Relaxed crystal structures

CaNiSb (F-43m), relaxed in r2SCAN+rVV10:
{"group": "F-43m", "cell": {"a": 6.364}, "sites": [["Ca", "4a", 0, 0, 0], ["Sb", "4b", 0.5, 0.5, 0.5], ["Ni", "4c", 0.25, 0.25, 0.25]]}

LiScNi2Sb2 (P-4m2), relaxed in r2SCAN+rVV10:
{"group": "P-4m2", "cell": {"a": 4.243, "c": 5.972}, "sites": [["Li", "1a", 0, 0, 0], ["Sc", "1c", 0.5, 0.5, 0.5], ["Sb", "1b", 0.5, 0.5, 0], ["Sb", "1d", 0, 0, 0.5], ["Ni", "2g", 0, 0.5, 0.253]]}

Mg2NiPdSb2 (P-4m2), relaxed in r2SCAN+rVV10:
{"group": "P-4m2", "cell": {"a": 4.32, "c": 6.213}, "sites": [["Ni", "1a", 0, 0, 0], ["Pd", "1c", 0.5, 0.5, 0.5], ["Sb", "2g", 0, 0.5, 0.2287], ["Mg", "2g", 0, 0.5, 0.7506]]}

Mg2NiPtSb2 (P-4m2), relaxed in r2SCAN+rVV10:
{"group": "P-4m2", "cell": {"a": 4.327, "c": 6.196}, "sites": [["Ni", "1a", 0, 0, 0], ["Pt", "1c", 0.5, 0.5, 0.5], ["Sb", "2g", 0, 0.5, 0.2281], ["Mg", "2g", 0, 0.5, 0.7482]]}

Mg2NiPdSb2 (R3m), relaxed in r2SCAN+rVV10:
{"group": "R3m", "cell": {"a": 4.334, "c": 21.408}, "sites": [["Mg", "3a", 0, 0, 0.001], ["Mg", "3a", 0, 0, 0.4957], ["Ni", "3a", 0, 0, 0.1233], ["Pd", "3a", 0, 0, 0.6229], ["Sb", "3a", 0, 0, 0.2423], ["Sb", "3a", 0, 0, 0.7514]]}
